Relaxed structures: ZnTe/MgS on Zn0.5625Cd0.4375Se(001)

Each layer is strained to the substrate's lattice, and an alloy is one quasirandom cell.

Bulk ZnTe, strained in its (001) plane (ZnTe), relaxed in r2SCAN+rVV10:
{"group": "I-4m2", "cell": {"a": 4.138, "c": 6.339}, "sites": [["Te", "2b", 0, 0, 0.5], ["Zn", "2d", 0, 0.5, 0.75]]}

A superlattice of the two layers (6 Mg, 6 S, 6 Te and 6 Zn atoms), relaxed in r2SCAN:
24
Lattice="4.138 0 0 0 4.138 0 0 0 35.1066" pbc="T T T"
Zn 0 0 0.773
Te 2.069 0 2.359
Zn 2.069 2.069 3.944
Te 0 2.069 5.532
Zn 0 0 7.122
Te 2.069 0 8.71
Zn 2.069 2.069 10.299
Te 0 2.069 11.886
Zn 0 0 13.474
Te 2.069 0 15.059
Zn 2.069 2.069 16.646
Te 0 2.069 18.228
Mg 0 0 20.007
S 2.069 0 21.348
Mg 2.069 2.069 22.681
S 0 2.069 24.008
Mg 0 0 25.339
S 2.069 0 26.668
Mg 2.069 2.069 28
S 0 2.069 29.329
Mg 0 0 30.662
S 2.069 0 31.991
Mg 2.069 2.069 33.322
S 0 2.069 34.65
